Relaxed structures: Fddd TiGe2(001) on P63mc CdS(0001)A

3 cells of TiGe2(001) on 4 of CdS(0001)A, with [310] along [11-20]; the film is strained by −3.4% and −4.5% in the plane and +2.7% along its normal. The learned potential PET-MAD placed the film on the substrate, for up to three pairs of terminations. DFT then relaxed up to 6 Å on each side of the interface, with the rest of the substrate held and the rest of the film rigid, and the same atoms of each slab alone.

The interface (28 Cd, 36 Ge, 28 S and 18 Ti atoms), relaxed in r2SCAN+rVV10:
110
Lattice="8.2985 0 0 -4.1492 7.1867 0 0 0 50.4" pbc="T T F"
S 2.058 1.144 7.527
S -0.062 4.819 7.53
S 4.183 4.824 7.532
Cd 0.375 2.621 8.512
Cd 3.745 2.622 8.508
Cd 2.059 5.546 8.507
Cd -2.087 5.992 8.489
S -0.014 2.397 11.002
S 4.146 2.396 11
S 2.067 5.999 10.998
S -2.083 5.993 11.053
Cd 2.066 1.191 11.835
Cd 6.214 1.201 11.834
Cd -0.017 4.802 11.834
Cd 4.15 4.799 11.834
S 2.075 1.198 14.376
S 6.224 1.198 14.376
S 0 4.791 14.376
S 4.149 4.791 14.376
Cd 0 2.396 15.215
Cd 4.149 2.396 15.215
Cd -2.075 5.989 15.215
Cd 2.075 5.989 15.215
S 0 2.396 17.756
S 4.149 2.396 17.756
S -2.075 5.989 17.756
S 2.075 5.989 17.756
Cd 2.075 1.198 18.596
Cd 6.224 1.198 18.596
Cd 0 4.791 18.596
Cd 4.149 4.791 18.596
S 2.075 1.198 21.136
S 6.224 1.198 21.136
S 0 4.791 21.136
S 4.149 4.791 21.136
Cd 0 2.396 21.976
Cd 4.149 2.396 21.976
Cd -2.075 5.989 21.976
Cd 2.075 5.989 21.976
S 0 2.396 24.517
S 4.149 2.396 24.517
S -2.075 5.989 24.517
S 2.075 5.989 24.517
Cd 2.055 1.18 25.321
Cd -0.025 4.788 25.334
Cd 4.167 4.807 25.298
Cd 6.237 1.206 25.388
S 1.917 1.126 27.824
S -0.085 4.705 27.841
S 4.41 4.919 27.812
S 6.126 1.145 27.963
Cd 3.989 2.464 28.252
Cd 2.108 5.832 28.32
Cd -0.111 2.34 29.041
Cd -1.835 6.105 29.098
S 2.254 3.65 30.021
Ge 2.488 0.502 31.602
Ge -0.329 0.685 31.575
Ge -1.651 3 31.578
Ge -0.385 5.44 31.643
Ge 3.872 2.96 31.735
Ge 2.462 5.531 31.686
Ti 5.166 0.609 31.847
Ti 5.179 5.382 31.82
Ti 0.995 2.98 31.87
Ti 3.085 4.196 33.934
Ge 1.753 1.744 33.985
Ge 4.469 1.776 34.028
Ti 7.241 1.797 33.953
Ge 0.306 4.225 33.999
Ge 5.886 4.166 33.956
Ti -1.053 6.587 33.999
Ge 1.714 6.582 34.012
Ge 4.458 6.628 33.957
Ge 0.344 1.803 36.206
Ti 3.092 1.789 36.24
Ge 5.863 1.786 36.222
Ti -1.065 4.187 36.231
Ge 1.695 4.165 36.215
Ge 4.48 4.204 36.197
Ge -2.458 6.561 36.224
Ge 0.337 6.588 36.235
Ti 3.1 6.585 36.229
Ti 1.02 0.593 38.448
Ti 5.169 2.989 38.448
Ti 1.02 5.384 38.448
Ge 3.767 0.58 38.452
Ge 6.574 0.605 38.453
Ge -0.383 2.975 38.452
Ge 2.425 3.001 38.453
Ge -1.724 5.396 38.453
Ge 3.767 5.371 38.452
Ti 5.171 0.596 40.625
Ti 1.022 2.992 40.625
Ti 5.171 5.387 40.625
Ge 2.388 0.627 40.694
Ge 7.956 0.564 40.694
Ge 3.807 2.96 40.694
Ge 6.537 3.022 40.694
Ge -0.343 5.355 40.694
Ge 2.388 5.418 40.694
Ti 7.247 1.792 42.829
Ti 3.098 4.188 42.829
Ti -1.051 6.583 42.829
Ge 1.652 1.84 42.971
Ge 4.545 1.753 42.974
Ge 0.396 4.148 42.974
Ge 5.801 4.235 42.971
Ge -3.753 6.544 42.974
Ge 1.652 6.631 42.971

The strained slab of Fddd TiGe2(001) alone (36 Ge and 18 Ti atoms), relaxed in r2SCAN+rVV10:
54
Lattice="8.2985 0 0 -4.1492 7.1867 0 0 0 25.6" pbc="T T F"
Ge 2.543 0.221 7.039
Ge -0.53 0.918 7.058
Ge 3.561 2.8 7.3
Ge 6.391 3.029 7.304
Ge -0.22 5.312 7.294
Ge 2.603 5.554 7.287
Ti 5.179 5.36 7.45
Ti 5.151 0.583 7.461
Ti 0.982 2.979 7.455
Ge 1.722 1.745 9.581
Ge 4.445 1.81 9.589
Ti 7.231 1.807 9.601
Ge 0.307 4.198 9.627
Ti 3.08 4.178 9.638
Ge 5.858 4.156 9.627
Ti -1.069 6.548 9.591
Ge 1.717 6.544 9.588
Ge 4.442 6.61 9.569
Ge 0.337 1.789 11.832
Ti 3.084 1.783 11.842
Ge 5.849 1.762 11.848
Ge -2.471 6.563 11.83
Ge 0.313 6.592 11.844
Ti 3.08 6.572 11.838
Ti -1.068 4.176 11.864
Ge 1.692 4.162 11.856
Ge 4.472 4.193 11.855
Ti 1.006 0.584 14.071
Ge 3.753 0.57 14.074
Ge 6.56 0.596 14.075
Ge -0.396 2.966 14.074
Ge 2.411 2.991 14.075
Ti 5.155 2.979 14.071
Ge -1.738 5.387 14.075
Ti 1.006 5.375 14.071
Ge 3.753 5.361 14.074
Ti 5.157 0.586 16.248
Ti 1.008 2.982 16.248
Ti 5.157 5.378 16.248
Ge 2.374 0.617 16.316
Ge 7.942 0.554 16.317
Ge 3.793 2.95 16.317
Ge 6.524 3.013 16.316
Ge -0.356 5.346 16.317
Ge 2.374 5.408 16.316
Ti 7.234 1.782 18.451
Ti 3.084 4.178 18.451
Ti -1.065 6.574 18.451
Ge 4.531 1.743 18.596
Ge 1.638 1.83 18.594
Ge 0.382 4.139 18.596
Ge 5.787 4.226 18.594
Ge -3.767 6.534 18.596
Ge 1.638 6.621 18.594

The interface (28 Cd, 36 Ge, 28 S and 18 Ti atoms), relaxed in r2SCAN+rVV10:
110
Lattice="8.2985 0 0 -4.1492 7.1867 0 0 0 50.4" pbc="T T F"
Cd -0.062 2.398 7.435
S 4.138 4.802 8.366
S 1.906 1.29 8.731
S 6.316 1.287 8.73
S -0.014 4.655 8.732
Cd 4.098 2.542 9.39
Cd 2.188 5.937 9.39
Cd -2.219 5.955 9.407
Cd -0.033 2.427 10.136
S 4.149 2.393 12
S -2.072 5.99 12.011
S 2.072 5.99 12.004
S 0.002 2.389 12.508
Cd 2.075 1.198 12.926
Cd 6.224 1.198 12.926
Cd 0 4.791 12.926
Cd 4.149 4.791 12.926
S 2.075 1.198 15.467
S 6.224 1.198 15.467
S 0 4.791 15.467
S 4.149 4.791 15.467
Cd 0 2.396 16.307
Cd 4.149 2.396 16.307
Cd -2.075 5.989 16.307
Cd 2.075 5.989 16.307
S 0 2.396 18.847
S 4.149 2.396 18.847
S -2.075 5.989 18.847
S 2.075 5.989 18.847
Cd 2.075 1.198 19.687
Cd 6.224 1.198 19.687
Cd 0 4.791 19.687
Cd 4.149 4.791 19.687
S 2.075 1.198 22.228
S 6.224 1.198 22.228
S 0 4.791 22.228
S 4.149 4.791 22.228
Cd 0 2.396 23.067
Cd 4.149 2.396 23.067
Cd -2.075 5.989 23.067
Cd 2.075 5.989 23.067
S 4.348 2.23 25.602
S 0.098 2.6 25.594
S -2.3 5.843 25.571
S 2.073 6.015 25.639
Cd 2.107 1.132 26.044
Cd 6.554 1.174 26.538
Cd 3.927 4.548 26.49
Cd -0.103 5.039 26.504
S 2.138 0.907 28.51
S -0.173 5.26 29.036
S 6.983 1.174 29.101
S 3.638 4.062 29.059
Cd 4.475 1.544 29.2
Cd 0.751 2.878 29.285
Cd -2.7 5.701 29.265
Ti 7.432 1.337 31.628
Ti 3.358 3.74 31.621
Ti -0.735 6.019 31.623
Ge 1.851 1.374 31.831
Ge -3.477 6.148 31.806
Ge 1.992 6.088 31.822
Ge 4.651 1.235 31.863
Ge 0.63 3.658 31.905
Ge 6.089 3.7 31.876
Ge 8.148 0.131 34.033
Ge 2.63 0.152 34.033
Ge 4.001 2.537 34.02
Ge 6.786 2.542 34.049
Ge -0.126 4.926 34.047
Ge 2.651 4.942 34.028
Ti 5.401 0.119 34.111
Ti 5.407 4.929 34.108
Ti 1.254 2.509 34.176
Ti 1.247 0.128 36.293
Ge 3.995 0.113 36.317
Ge 6.79 0.126 36.322
Ge -0.153 2.511 36.347
Ge 2.653 2.523 36.344
Ti 5.394 2.518 36.278
Ge -1.5 4.929 36.326
Ti 1.257 4.911 36.285
Ge 4.01 4.905 36.326
Ge 0.578 1.333 38.547
Ti 3.322 1.321 38.543
Ge 6.069 1.308 38.546
Ti -0.827 3.717 38.543
Ge 1.919 3.703 38.546
Ge 4.727 3.729 38.547
Ge -2.23 6.099 38.546
Ge 0.578 6.124 38.547
Ti 3.322 6.112 38.543
Ti 7.473 1.324 40.72
Ti 3.324 3.72 40.72
Ti -0.825 6.115 40.72
Ge 1.959 1.292 40.789
Ge 4.69 1.355 40.788
Ge 6.109 3.688 40.789
Ge 0.541 3.751 40.788
Ge 1.959 6.083 40.789
Ge 4.69 6.146 40.788
Ti 5.4 0.124 42.923
Ti 1.251 2.52 42.923
Ti 5.4 4.916 42.923
Ge 2.698 0.085 43.068
Ge 8.103 0.172 43.066
Ge 6.847 2.481 43.068
Ge 3.953 2.568 43.066
Ge 2.698 4.877 43.068
Ge -0.196 4.963 43.066
